Relaxed point defects in Ba4Sn3O10 (Cmce)

Each is one defect in a periodic cell, named by the atoms that it adds and removes. Nearby atoms may have rearranged, and its site needn't be the most stable one. Unless it was free, the lattice is the bulk crystal's, which may come from another functional.

Br in place of one O atom (Ba24BrO59Sn18, charge -2, atomic moments summing to 0.8 μB), loosely relaxed in r2SCAN:
102
Lattice="-8.9747 -6.7122 0 8.9747 -6.7122 0 0 0 13.8413" pbc="T T T"
Sn -2.98 -6.727 0.005
Sn 2.932 -6.766 0.147
O 1.371 -8.037 0.172
O 4.504 -8.029 0.27
O -1.253 -1.515 0.447
O 1.444 -1.45 0.439
O -4.365 -8.173 0.494
O -1.668 -8.209 0.572
Ba -0.077 -10.157 0.852
Ba 3.01 -3.529 1.51
Ba -2.452 -3.719 1.722
Ba 5.97 -6.308 1.831
O 0.118 -12.941 1.907
Sn 3.597 -9.601 1.851
Ba 0.08 -6.254 1.89
Ba -5.939 -6.274 2.038
O -2.915 -6.339 2.029
O 2.839 -6.069 2.054
Sn 0.1 -1.71 2.106
O -3.09 -10.502 2.205
Sn -3.053 -8.539 2.173
O 0.145 -3.696 2.176
O 4.685 -8.324 3.134
Br 1.516 -8.836 3.216
O -5.013 -4.303 3.35
O -4.646 -8.217 3.383
O -1.41 -1.363 3.378
O 1.467 -1.475 3.524
O -1.866 -8.324 3.755
Sn 6.033 -8.534 4.626
O -2.458 -3.727 4.603
Ba 3.017 -6.32 4.719
O 2.989 -3.788 4.688
Sn -6.019 -8.534 4.819
O 5.893 -6.307 4.84
O 0.041 -6.178 4.905
Ba -3.184 -6.126 4.87
Ba -0.021 -12.968 4.983
Sn -0.318 -8.549 5.022
O -6.06 -6.381 5.024
Ba -3.161 -10.325 5.368
Ba 0.04 -3.499 5.369
O -0.356 -10.479 5.472
Ba 2.983 -10.294 5.691
O 4.644 -8.311 6.228
O -1.617 -1.42 6.345
O -4.665 -8.283 6.467
O 1.586 -1.547 6.512
O 1.362 -8.091 6.552
O -1.499 -7.941 6.609
Sn 5.905 -6.774 6.857
Sn 0.034 -6.557 6.927
Sn -6.011 -6.801 7.012
O -1.723 -12.013 7.447
O 4.541 -5.288 7.403
O 1.636 -11.968 7.461
O -4.601 -5.324 7.484
O -1.339 -5.078 7.477
O 1.361 -5.074 7.522
Ba -0.116 -9.924 8.234
Ba -2.999 -3.156 8.559
Ba 2.985 -3.181 8.614
Ba -0.058 -0.422 8.849
O 5.873 -7.189 8.892
Ba -2.937 -7.142 8.851
Ba 2.913 -7.11 8.887
O 3.205 -9.643 8.96
O -6.066 -7.114 9.049
O 0 -7.029 8.97
Sn 5.91 -4.961 9.022
O -3.038 -9.69 9.111
Sn -5.989 -4.884 9.071
Sn -0.031 -4.833 9.115
O -0.079 -2.869 9.343
O 1.356 -11.515 10.219
O -1.567 -11.932 10.334
O -1.585 -5.153 10.356
O 1.452 -5.076 10.439
O 4.438 -5.149 10.363
O -4.6 -5.172 10.481
Sn -0.059 -11.617 11.601
O 3.037 -2.95 11.592
O -3.06 -2.945 11.551
Sn -3.018 -4.909 11.719
O 0.099 -0.391 11.701
O -2.983 -7.141 11.818
O 2.968 -7.082 11.788
Sn 2.973 -4.942 11.767
O -0.291 -9.681 11.874
Ba -5.953 -7.154 11.913
Ba 0.025 -7.121 11.857
Ba 5.892 -7.146 11.899
Ba -3.083 -9.892 12.182
Ba 3.073 -9.786 12.241
Ba 0.04 -3.158 12.229
O -1.404 -12.061 13.236
O 1.371 -11.903 13.167
O -4.33 -5.247 13.336
O -1.6 -5.236 13.32
O 1.609 -5.164 13.34
O 4.319 -5.195 13.35
Sn -8.918 -6.72 13.743

Br in place of one O atom (Ba24BrO59Sn18, charge +1), loosely relaxed in HSE06:
102
Lattice="-8.9747 -6.7122 0 8.9747 -6.7122 0 0 0 13.8413" pbc="T T T"
Sn -0.002 -0.087 0.001
O -1.69 -8.165 0.504
O -4.397 -8.143 0.539
O 1.638 -8.087 0.463
O 4.377 -8.125 0.485
O -1.343 -1.595 0.511
O 1.367 -1.549 0.521
Ba -0.024 -10.151 1.069
Ba -3.058 -3.518 1.552
Ba 3.019 -3.532 1.589
Ba -0.024 -6.221 1.795
O 2.951 -10.393 1.852
O -0.023 -13.136 2.019
O -3.023 -6.253 2.005
O 3.056 -6.251 1.984
Ba -6.071 -6.231 2.046
Ba 6.051 -6.247 1.99
Sn -3.018 -8.477 2.143
Sn 2.98 -8.453 2.108
Sn 0.003 -1.874 2.139
O -3.031 -10.437 2.231
O 0.066 -3.817 2.299
O 4.48 -8.276 3.424
O -1.512 -8.162 3.441
O 1.472 -8.059 3.374
O -4.474 -8.193 3.491
O -1.496 -1.712 3.506
O 1.482 -1.625 3.509
Br 0.179 -10.712 4.293
Sn 0.007 -8.196 4.683
O 3.132 -3.784 4.655
Sn -5.956 -8.548 4.796
Sn 5.926 -8.542 4.785
O -3.175 -3.781 4.823
Ba 3.034 -6.274 4.91
O 6.034 -6.345 4.903
O -6.025 -6.38 4.975
Ba -3.062 -6.279 4.986
O -0.034 -6.164 4.965
Ba -0.009 -0.046 5.111
Ba -0.021 -3.619 5.319
Ba -3.09 -10.259 5.372
Ba 3.117 -10.226 5.822
O -1.309 -8.209 6.326
O 1.35 -8.138 6.299
O 4.583 -8.114 6.396
O -1.701 -1.574 6.449
O -4.619 -8.25 6.451
O 1.667 -1.625 6.464
Sn 5.985 -6.709 6.933
Sn -5.992 -6.796 6.986
Sn -0.002 -6.72 6.999
O -1.609 -11.96 7.443
O 4.658 -5.192 7.439
O 1.61 -12.033 7.477
O -4.613 -5.334 7.48
O -1.367 -5.262 7.508
O 1.339 -5.227 7.494
Ba -0.017 -9.926 8.44
Ba -2.964 -3.157 8.55
Ba 2.984 -3.187 8.546
O 3.023 -9.686 8.715
Ba -3.003 -7.137 8.948
Ba 3.01 -7.132 8.915
O 0.025 -7.212 8.967
O -6.022 -7.129 9.023
O 5.985 -7.106 8.951
Ba -0.011 -0.437 8.987
Sn -5.987 -4.91 9.075
Sn -0.011 -4.888 9.095
Sn 6.003 -4.891 9.064
O -2.884 -9.646 9.172
O -0.061 -2.938 9.238
O 4.485 -5.129 10.347
O -1.471 -11.856 10.385
O 1.488 -11.63 10.4
O -1.494 -5.245 10.392
O 1.491 -5.183 10.377
O -4.509 -5.066 10.398
O -2.899 -2.923 11.548
O 2.986 -2.906 11.491
Sn -0.008 -11.647 11.731
Sn -2.982 -4.878 11.692
Sn 2.993 -4.859 11.67
O -3.061 -7.101 11.823
O 3.022 -7.097 11.801
O 0.041 -0.416 11.794
Ba -5.973 -7.14 11.902
Ba 0.023 -7.136 11.861
Ba 5.952 -7.135 11.878
O -0.085 -9.697 12.014
Ba -3.003 -9.853 12.245
Ba -0.013 -3.17 12.248
Ba 3.002 -9.914 12.542
O -1.379 -12.049 13.337
O 1.352 -12.014 13.336
O -4.331 -5.155 13.305
O -1.63 -5.233 13.307
O 1.646 -5.179 13.286
O 4.354 -5.141 13.269
Sn -3.037 -6.677 13.839
Sn 3.032 -6.641 13.809

Br in place of one O atom (Ba24BrO59Sn18, charge -1), loosely relaxed in HSE06:
102
Lattice="-8.9747 -6.7122 0 8.9747 -6.7122 0 0 0 13.8413" pbc="T T T"
Sn -2.994 -6.689 0.003
Sn 2.981 -6.601 0.026
O -1.331 -1.681 0.428
O -4.326 -8.206 0.512
O -1.61 -8.08 0.53
O 1.621 -8.079 0.536
O 4.416 -7.975 0.483
O 1.373 -1.534 0.492
Ba -0.184 -10.187 1.005
O 3.313 -10.319 1.469
Ba -3.026 -3.503 1.462
Ba 2.978 -3.532 1.62
Ba -5.955 -6.265 1.85
O -0.189 -13.179 1.927
O -2.865 -10.461 2.022
O -3.08 -6.269 2.019
Ba 6.005 -6.264 1.989
O 3.014 -6.216 2.037
Sn 2.992 -8.492 2.128
Ba -0.006 -6.311 2.095
Sn -0.001 -1.862 2.134
Sn -2.994 -8.506 2.153
O 0.124 -3.805 2.326
O 4.52 -8.32 3.419
O 1.489 -1.445 3.439
Br 1.378 -11.078 3.531
O -4.485 -8.418 3.489
O -1.556 -8.196 3.482
O 1.557 -8.109 3.479
O -1.492 -1.693 3.501
O 2.844 -3.783 4.663
Sn 0.006 -8.709 4.775
Sn -6.033 -8.541 4.78
Sn 5.957 -8.527 4.794
O 6.043 -6.282 4.881
Ba -0.062 -13.22 5.024
O -5.848 -6.442 4.996
Ba -3.023 -6.302 5.02
O -0.04 -6.336 4.963
Ba 2.91 -6.294 4.969
O -3.092 -3.761 4.97
Ba -0.026 -3.621 5.386
Ba -3.07 -10.128 5.545
Ba 3.148 -10.16 5.943
O 4.604 -8.064 6.388
O -1.674 -1.474 6.441
O 1.539 -1.503 6.409
O -4.74 -8.375 6.519
O 1.44 -8.082 6.661
O -1.585 -8.045 6.72
Sn 5.98 -6.648 6.907
Sn -6.017 -6.803 6.98
Sn -0.052 -6.734 6.961
O 1.624 -11.97 7.45
O -1.641 -11.865 7.416
O -4.612 -5.377 7.516
O -1.355 -5.155 7.487
O 1.321 -5.188 7.481
O 4.635 -5.165 7.455
Ba -0.046 -9.841 8.43
Ba -2.945 -3.152 8.517
Ba 2.94 -3.178 8.571
O 3.154 -9.701 8.78
Ba -2.958 -7.147 8.917
Ba 2.94 -7.138 8.876
O 6.009 -7.077 8.923
Ba -0.032 -0.42 8.91
O -6.122 -7.138 9.011
O -0.02 -7.081 9.04
Sn -5.988 -4.923 9.086
Sn -0.018 -4.883 9.078
Sn 5.971 -4.892 9.088
O -0.031 -2.914 9.229
O -3.012 -9.654 9.259
O -1.452 -11.833 10.337
O 1.471 -11.61 10.378
O -4.542 -5.221 10.409
O 4.477 -5.21 10.383
O -1.524 -5.091 10.404
O 1.472 -5.124 10.402
O 3.035 -2.913 11.49
O -3.137 -2.941 11.608
Sn -0.018 -11.64 11.703
Sn -3.039 -4.902 11.688
Sn 2.979 -4.87 11.686
O 0.036 -0.435 11.741
O -2.963 -7.128 11.828
Ba -5.997 -7.147 11.859
Ba 0 -7.11 11.909
O 2.95 -7.081 11.851
Ba 5.88 -7.146 11.894
O -0.117 -9.691 12.008
Ba -3.06 -9.851 12.239
Ba -0.026 -3.201 12.219
Ba 3.028 -9.887 12.632
O -1.417 -12.085 13.252
O 1.314 -12.035 13.314
O -4.387 -5.286 13.279
O -1.688 -5.163 13.307
O 1.618 -5.139 13.304
O 4.316 -5.112 13.29
Sn -0.042 -0.126 13.782

Br in place of one O atom (Ba24BrO59Sn18, atomic moments summing to 0.8 μB), relaxed in HSE06:
102
Lattice="-8.9747 -6.7122 0 8.9747 -6.7122 0 0 0 13.8413" pbc="T T T"
Sn -3.025 -6.681 0.007
O -4.383 -8.154 0.53
O -1.678 -8.141 0.519
O 1.616 -8.068 0.488
O 4.395 -8.033 0.477
O -1.341 -1.655 0.464
O 1.366 -1.553 0.52
Ba -0.134 -10.152 0.992
Ba -3.061 -3.507 1.512
O 3.171 -10.34 1.598
Ba 3.01 -3.527 1.612
O -0.118 -13.174 1.966
O -3.032 -6.259 2.022
Ba -0.035 -6.266 1.954
Ba 6.02 -6.266 1.981
Ba -6.053 -6.217 2.001
O 3.031 -6.226 2.003
Sn -3.032 -8.491 2.149
Sn 2.969 -8.455 2.117
Sn -0.011 -1.874 2.143
O -3.028 -10.457 2.183
O 0.077 -3.816 2.354
O 4.477 -8.287 3.433
O 1.5 -8.023 3.421
O -4.513 -8.247 3.479
O -1.559 -8.241 3.484
O -1.518 -1.691 3.497
O 1.448 -1.545 3.514
Br 1.035 -10.935 3.767
O 3.048 -3.783 4.658
Sn -6.005 -8.542 4.8
Sn 0.008 -8.458 4.761
Sn 5.93 -8.53 4.79
Ba 2.965 -6.282 4.929
O 6.039 -6.301 4.892
O -3.13 -3.773 4.89
O -5.942 -6.413 5.003
Ba -3.051 -6.303 5.001
O -0.055 -6.295 4.952
Ba -0.052 -13.336 5.093
Ba -0.052 -3.626 5.338
Ba -3.101 -10.209 5.381
Ba 3.175 -10.192 5.94
O 4.584 -8.064 6.392
O -1.704 -1.533 6.446
O -4.671 -8.317 6.49
O 1.38 -8.132 6.477
O 1.601 -1.577 6.455
O -1.445 -8.132 6.551
Sn 5.985 -6.672 6.918
Sn -6.005 -6.806 6.997
Sn -0.029 -6.715 6.975
O -1.612 -11.909 7.42
O 4.661 -5.161 7.448
O 1.619 -12.004 7.477
O -4.606 -5.366 7.51
O -1.359 -5.197 7.493
O 1.332 -5.203 7.469
Ba -0.033 -9.872 8.451
Ba 2.964 -3.186 8.544
Ba -2.943 -3.15 8.567
O 3.084 -9.695 8.757
Ba -2.971 -7.146 8.908
Ba 2.985 -7.132 8.893
O 5.997 -7.091 8.931
O -6.065 -7.145 9.025
O 0.019 -7.127 8.998
Ba -0.015 -0.429 8.957
Sn -5.986 -4.923 9.091
Sn -0.01 -4.887 9.083
Sn 5.999 -4.888 9.071
O -0.066 -2.928 9.238
O -2.896 -9.647 9.252
O -1.46 -11.874 10.363
O 1.478 -11.652 10.392
O -1.505 -5.189 10.393
O 4.489 -5.164 10.356
O -4.517 -5.143 10.404
O 1.498 -5.145 10.371
O 3.037 -2.903 11.47
O -2.992 -2.934 11.56
Sn -0.014 -11.653 11.719
Sn -3.002 -4.897 11.691
Sn 2.991 -4.857 11.671
O -3.02 -7.115 11.829
O 2.987 -7.082 11.818
O 0.042 -0.437 11.773
Ba -5.979 -7.142 11.893
Ba 0.017 -7.119 11.88
Ba 5.915 -7.138 11.885
O -0.097 -9.699 11.991
Ba -3.039 -9.841 12.195
Ba -0.031 -3.188 12.237
Ba 3.017 -9.903 12.624
O -1.402 -12.074 13.293
O 1.329 -12.029 13.328
O -4.349 -5.205 13.295
O -1.649 -5.213 13.31
O 1.633 -5.148 13.284
O 4.336 -5.118 13.272
Sn 3.004 -6.609 13.831
Sn -0.024 -0.118 13.812

V in place of one Sn atom (Ba24O60Sn17V, charge +1), loosely relaxed in r2SCAN:
102
Lattice="-8.9747 -6.7122 0 8.9747 -6.7122 0 0 0 13.8413" pbc="T T T"
Sn -2.993 -6.721 -0.001
Sn 2.994 -6.721 -0.001
O -4.354 -8.22 0.525
O -1.627 -8.219 0.495
O 1.629 -8.218 0.496
O 4.355 -8.219 0.525
O -1.379 -1.453 0.47
O 1.381 -1.452 0.47
Ba 0.001 -10.264 1.552
Ba -2.955 -3.547 1.587
Ba 2.958 -3.546 1.589
O 0.001 -12.972 1.893
Ba -5.966 -6.305 1.979
O -2.982 -6.31 2.022
Ba 0 -6.279 1.965
O 2.983 -6.31 2.022
Ba 5.969 -6.304 1.979
Sn -2.988 -8.537 2.142
Sn 2.99 -8.537 2.142
Sn 0.001 -1.747 2.091
O -2.96 -10.506 2.234
O 2.962 -10.506 2.234
O 0.001 -3.729 2.202
O -1.493 -1.493 3.439
O 1.495 -1.493 3.439
O -4.466 -8.27 3.492
O -1.49 -8.258 3.451
O 1.492 -8.258 3.452
O 4.469 -8.27 3.492
O 0 -10.498 4.718
O -2.952 -3.767 4.664
O 2.952 -3.769 4.665
Sn -5.995 -8.51 4.785
Sn 0.001 -8.528 4.766
Sn 5.997 -8.508 4.786
O -5.973 -6.286 4.922
O 0.001 -6.294 4.891
O 5.974 -6.285 4.921
Ba -0.001 -13.009 4.976
Ba -2.99 -6.292 4.957
Ba 2.992 -6.293 4.959
Ba -3.004 -10.254 5.308
Ba 3.004 -10.254 5.309
Ba 0 -3.539 5.301
O -4.636 -8.205 6.447
O -1.36 -8.206 6.397
O 1.361 -8.206 6.398
O 4.636 -8.206 6.447
O -1.624 -1.487 6.411
O 1.626 -1.486 6.41
Sn -5.994 -6.703 6.946
Sn 0 -6.705 6.912
Sn 5.995 -6.705 6.943
O -1.37 -5.227 7.434
O 1.371 -5.227 7.435
O -1.608 -11.93 7.477
O 1.607 -11.929 7.476
O -4.65 -5.195 7.492
O 4.652 -5.196 7.492
Ba 0 -9.875 8.35
Ba -2.945 -3.172 8.48
Ba 2.947 -3.172 8.481
Ba -3.001 -7.149 8.903
O -0.001 -7.132 8.943
Ba 3 -7.15 8.903
O -6.051 -7.092 8.989
O 6.05 -7.091 8.987
Ba 0 -0.436 8.97
Sn -6.027 -4.89 9.098
Sn 0 -4.925 9.06
Sn 6.027 -4.889 9.099
O 0 -2.96 9.153
O -2.837 -9.648 9.275
O 2.837 -9.649 9.276
O -4.577 -5.175 10.45
O -1.513 -5.194 10.373
O 1.512 -5.194 10.373
O 4.576 -5.175 10.449
O -1.345 -11.807 10.47
O 1.343 -11.806 10.469
V -0.001 -11.486 11.626
O -3.027 -2.951 11.566
O 3.024 -2.951 11.565
O -0.001 -9.797 11.689
Sn -3.01 -4.915 11.698
Sn 3.009 -4.915 11.698
O 0.002 -0.566 11.745
O -2.997 -7.132 11.814
O 2.999 -7.132 11.815
Ba -6.017 -7.159 11.885
Ba 6.02 -7.158 11.884
Ba 0 -7.109 11.876
Ba -0.001 -3.179 12.25
Ba -3.038 -9.892 12.295
Ba 3.039 -9.892 12.297
O -1.274 -11.891 13.099
O 1.274 -11.891 13.099
O -4.355 -5.225 13.349
O -1.626 -5.235 13.31
O 1.626 -5.235 13.31
O 4.355 -5.224 13.349
Sn 0 -13.421 13.694

V in place of one Sn atom (Ba24O60Sn17V, charge -1, atomic moments summing to 1.8 μB), loosely relaxed in r2SCAN:
102
Lattice="-8.9747 -6.7122 0 8.9747 -6.7122 0 0 0 13.8413" pbc="T T T"
Sn 2.988 -6.713 0.002
V -0.001 -0.001 0
O -4.348 -8.211 0.515
O -1.628 -8.213 0.515
O 1.627 -8.214 0.515
O 4.349 -8.21 0.514
O -1.362 -1.498 0.47
O 1.358 -1.489 0.466
Ba 0.002 -10.344 1.47
Ba -2.973 -3.539 1.578
Ba 2.973 -3.539 1.581
Ba -6.041 -6.291 1.893
Ba 6.043 -6.295 1.891
O 0 -13.026 1.957
O -2.976 -6.298 2.016
Ba 0.001 -6.297 1.971
O 2.976 -6.295 2.019
Sn -2.983 -8.533 2.143
Sn 2.984 -8.529 2.142
Sn -0.002 -1.764 2.055
O 0.003 -3.756 2.223
O -2.987 -10.5 2.267
O 2.988 -10.496 2.267
O -1.494 -1.538 3.429
O 1.497 -1.535 3.422
O -4.486 -8.247 3.454
O -1.512 -8.237 3.483
O 1.514 -8.237 3.485
O 4.487 -8.245 3.453
O -2.979 -3.778 4.648
O 2.977 -3.776 4.645
O 0 -10.506 4.674
Sn -5.992 -8.516 4.758
Sn 0 -8.539 4.774
Sn 5.992 -8.517 4.76
Ba 0.001 -13.022 4.918
O -5.993 -6.286 4.899
Ba -3.004 -6.294 4.943
O 0 -6.292 4.898
Ba 3.004 -6.292 4.944
O 5.994 -6.287 4.9
Ba -2.987 -10.262 5.329
Ba 2.987 -10.262 5.332
Ba -0.001 -3.542 5.278
O -4.631 -8.208 6.395
O -1.362 -8.208 6.403
O 1.361 -8.208 6.404
O 4.63 -8.207 6.395
O -1.624 -1.496 6.387
O 1.622 -1.496 6.384
Sn -5.996 -6.714 6.918
Sn -0.001 -6.713 6.922
Sn 5.995 -6.713 6.92
O -4.631 -5.22 7.445
O -1.363 -5.217 7.436
O 1.362 -5.218 7.438
O 4.631 -5.219 7.445
O -1.624 -11.93 7.456
O 1.624 -11.931 7.452
Ba -2.99 -3.164 8.509
Ba 2.987 -3.164 8.512
Ba 0 -9.885 8.564
O -5.995 -7.138 8.938
Ba -3.003 -7.133 8.897
O -0.002 -7.136 8.943
Ba 3.001 -7.132 8.897
O 5.991 -7.138 8.94
Ba -0.002 -0.404 8.923
Sn -5.993 -4.908 9.08
Sn -0.001 -4.888 9.064
Sn 5.991 -4.909 9.082
O -2.98 -9.648 9.194
O 2.979 -9.647 9.191
O 0 -2.921 9.165
O -1.498 -11.889 10.417
O 1.492 -11.886 10.41
O -4.488 -5.18 10.388
O -1.515 -5.189 10.355
O 1.51 -5.19 10.357
O 4.484 -5.178 10.386
O -0.005 -9.67 11.616
O -2.987 -2.928 11.573
O 2.982 -2.925 11.571
Sn -2.985 -4.895 11.698
Sn 2.981 -4.892 11.697
Sn 0.001 -11.661 11.786
O -2.977 -7.13 11.822
O 2.976 -7.128 11.825
Ba -6.046 -7.13 11.95
Ba -0.002 -7.13 11.869
Ba 6.041 -7.134 11.947
O 0 -0.399 11.884
Ba -2.973 -9.887 12.259
Ba 2.973 -9.888 12.261
Ba -0.003 -3.08 12.37
O -4.349 -5.215 13.325
O -1.628 -5.213 13.325
O 1.627 -5.213 13.325
O 4.346 -5.214 13.325
O -1.36 -11.936 13.374
O 1.361 -11.925 13.37
Sn -2.989 -6.713 13.84

V in place of one Sn atom (Ba24O60Sn17V, charge -3), loosely relaxed in r2SCAN:
102
Lattice="-8.9747 -6.7122 0 8.9747 -6.7122 0 0 0 13.8413" pbc="T T T"
Sn -2.99 -6.681 0.003
V -0.038 -0.041 0.101
O 1.383 -1.191 0.232
O -1.467 -1.106 0.171
O -4.356 -8.171 0.521
O -1.64 -8.201 0.497
O 1.615 -8.186 0.517
O 4.334 -8.204 0.49
Ba -0.015 -10.3 1.416
Ba -3.188 -3.55 1.574
Ba 3.177 -3.629 1.724
O -0.031 -12.853 1.889
Ba -6.131 -6.324 1.879
Ba 6.121 -6.32 1.907
O -2.925 -6.262 2.025
O 2.996 -6.312 2.018
Sn -2.977 -8.505 2.139
Sn 2.973 -8.505 2.143
Ba 0.012 -6.33 2.071
O -3.08 -10.485 2.242
O 3.057 -10.477 2.23
Sn 0.068 -2.547 2.203
O 0.614 -4.221 3.258
O 1.578 -1.571 3.298
O 4.504 -8.223 3.425
O -1.473 -1.736 3.391
O -1.493 -8.317 3.481
O 1.512 -8.254 3.502
O -4.452 -8.16 3.459
O 0.065 -10.578 4.601
Ba 0.011 -13.116 4.691
Sn 5.993 -8.557 4.748
Sn -5.977 -8.537 4.743
O -3.139 -3.817 4.661
O 3.341 -3.775 4.69
Sn 0.001 -8.625 4.815
O -6.042 -6.276 4.886
Ba 2.909 -6.253 4.937
O 6.057 -6.32 4.855
O -0.064 -6.465 4.995
Ba -2.981 -6.322 4.975
Ba -2.996 -10.29 5.333
Ba 2.991 -10.284 5.315
Ba -0.029 -3.609 5.651
O -4.622 -8.155 6.412
O 4.614 -8.182 6.37
O -1.643 -1.522 6.386
O 1.624 -1.519 6.364
O -1.368 -8.365 6.479
O 1.364 -8.314 6.468
Sn -6.022 -6.698 6.905
Sn 5.998 -6.71 6.89
Sn -0.027 -6.849 6.998
O -1.654 -11.906 7.447
O 1.352 -5.318 7.442
O -4.633 -5.21 7.44
O 4.603 -5.236 7.418
O 1.619 -11.9 7.467
O -1.397 -5.325 7.463
Ba 2.997 -3.135 8.544
Ba -0.017 -9.925 8.619
Ba -3.022 -3.142 8.554
O -6.023 -7.131 8.937
Ba -3.045 -7.123 8.927
Ba 3.003 -7.121 8.901
O 5.991 -7.132 8.926
Ba -0.009 -0.375 8.924
O -0.017 -7.194 9.025
O 0.007 -2.936 8.969
Sn -5.987 -4.887 9.074
Sn -0.012 -4.907 9.065
Sn 5.952 -4.891 9.056
O -3.107 -9.63 9.192
O 3.07 -9.623 9.222
O -1.504 -11.784 10.363
O 1.488 -11.794 10.401
O -4.481 -5.176 10.389
O 4.445 -5.175 10.37
O -1.512 -5.125 10.373
O 1.492 -5.148 10.366
O -3.004 -2.877 11.521
O 2.964 -2.888 11.525
O 0.012 -9.648 11.616
Sn 2.961 -4.852 11.712
Sn -2.989 -4.842 11.713
O -0.015 -0.359 11.729
Sn -0.031 -11.663 11.802
O -2.959 -7.105 11.828
O 2.937 -7.113 11.819
Ba -6.085 -7.083 11.939
Ba -0.016 -7.107 11.894
Ba 6.038 -7.065 11.894
Ba -2.974 -9.857 12.248
Ba 2.913 -9.866 12.214
Ba -0.002 -2.961 12.41
O -1.415 -11.797 13.335
O -4.364 -5.178 13.335
O 4.338 -5.195 13.322
O 1.322 -11.891 13.364
O -1.641 -5.152 13.35
O 1.618 -5.18 13.353
Sn 2.984 -6.698 13.832

V in place of one Sn atom (Ba24O60Sn17V, charge -2, atomic moments summing to 2.6 μB), loosely relaxed in r2SCAN:
102
Lattice="-8.9747 -6.7122 0 8.9747 -6.7122 0 0 0 13.8413" pbc="T T T"
Sn -2.993 -6.714 0.002
V 0 -0.001 -0.001
O -4.345 -8.214 0.517
O -1.625 -8.212 0.513
O 1.627 -8.211 0.514
O 4.344 -8.211 0.518
O -1.395 -1.577 0.512
O 1.394 -1.579 0.512
Ba -0.001 -10.386 1.451
Ba -2.968 -3.543 1.602
Ba 2.966 -3.541 1.6
Ba -6.092 -6.307 1.893
Ba 6.094 -6.303 1.893
O -2.97 -6.304 2.022
Ba -0.003 -6.299 1.97
O 2.966 -6.306 2.018
O 0.001 -13.041 2.104
Sn -2.978 -8.537 2.138
Sn 2.979 -8.54 2.141
Sn 0 -1.77 2.063
O -2.981 -10.503 2.289
O 2.984 -10.507 2.289
O -0.001 -3.774 2.28
O -4.48 -8.252 3.456
O -1.514 -8.237 3.489
O 1.515 -8.24 3.491
O 4.481 -8.25 3.455
O -1.495 -1.59 3.464
O 1.493 -1.59 3.466
O -0.003 -10.502 4.694
O -3.021 -3.789 4.677
O 3.019 -3.792 4.677
Sn -5.978 -8.53 4.769
Sn -0.001 -8.537 4.779
Sn 5.978 -8.526 4.771
Ba -0.003 -13.028 4.897
O -5.989 -6.294 4.903
Ba -3.002 -6.302 4.946
O 0.002 -6.291 4.895
Ba 3.004 -6.304 4.946
O 5.989 -6.292 4.902
Ba -2.976 -10.268 5.33
Ba 2.976 -10.266 5.329
Ba 0.001 -3.54 5.254
O -4.621 -8.2 6.399
O -1.364 -8.204 6.404
O 1.361 -8.206 6.405
O 4.619 -8.202 6.4
O -1.636 -1.505 6.398
O 1.636 -1.503 6.396
Sn -5.996 -6.712 6.923
Sn -0.001 -6.713 6.918
Sn 5.994 -6.713 6.919
O -1.637 -11.922 7.444
O 1.634 -11.92 7.442
O -4.62 -5.224 7.44
O -1.362 -5.221 7.435
O 1.362 -5.222 7.437
O 4.619 -5.225 7.441
Ba -2.977 -3.16 8.512
Ba 2.975 -3.157 8.51
Ba -0.002 -9.886 8.585
O -5.991 -7.134 8.94
Ba -3.006 -7.121 8.894
O -0.002 -7.134 8.943
Ba 3.002 -7.125 8.895
O 5.988 -7.132 8.937
Ba 0.002 -0.397 8.942
Sn -5.979 -4.9 9.069
Sn 0 -4.887 9.063
Sn 5.977 -4.897 9.07
O 0.002 -2.922 9.146
O -3.02 -9.634 9.163
O 3.02 -9.637 9.163
O -1.516 -5.185 10.349
O -1.495 -11.836 10.374
O 1.494 -11.835 10.375
O -4.482 -5.176 10.385
O 1.514 -5.188 10.351
O 4.479 -5.173 10.384
O 0 -9.651 11.559
O -2.985 -2.919 11.551
O 2.98 -2.923 11.551
Sn -2.98 -4.886 11.699
Sn 2.977 -4.889 11.702
O -0.001 -0.384 11.735
Sn -0.001 -11.655 11.777
O -2.967 -7.119 11.822
O 2.969 -7.122 11.818
Ba -6.094 -7.122 11.947
Ba 0.002 -7.126 11.87
Ba 6.091 -7.12 11.947
Ba -2.966 -9.883 12.241
Ba 2.967 -9.882 12.238
Ba 0 -3.039 12.388
O -1.395 -11.847 13.328
O 1.394 -11.848 13.328
O -4.345 -5.215 13.322
O -1.628 -5.214 13.326
O 1.624 -5.213 13.328
O 4.345 -5.212 13.323
Sn 2.992 -6.711 13.837
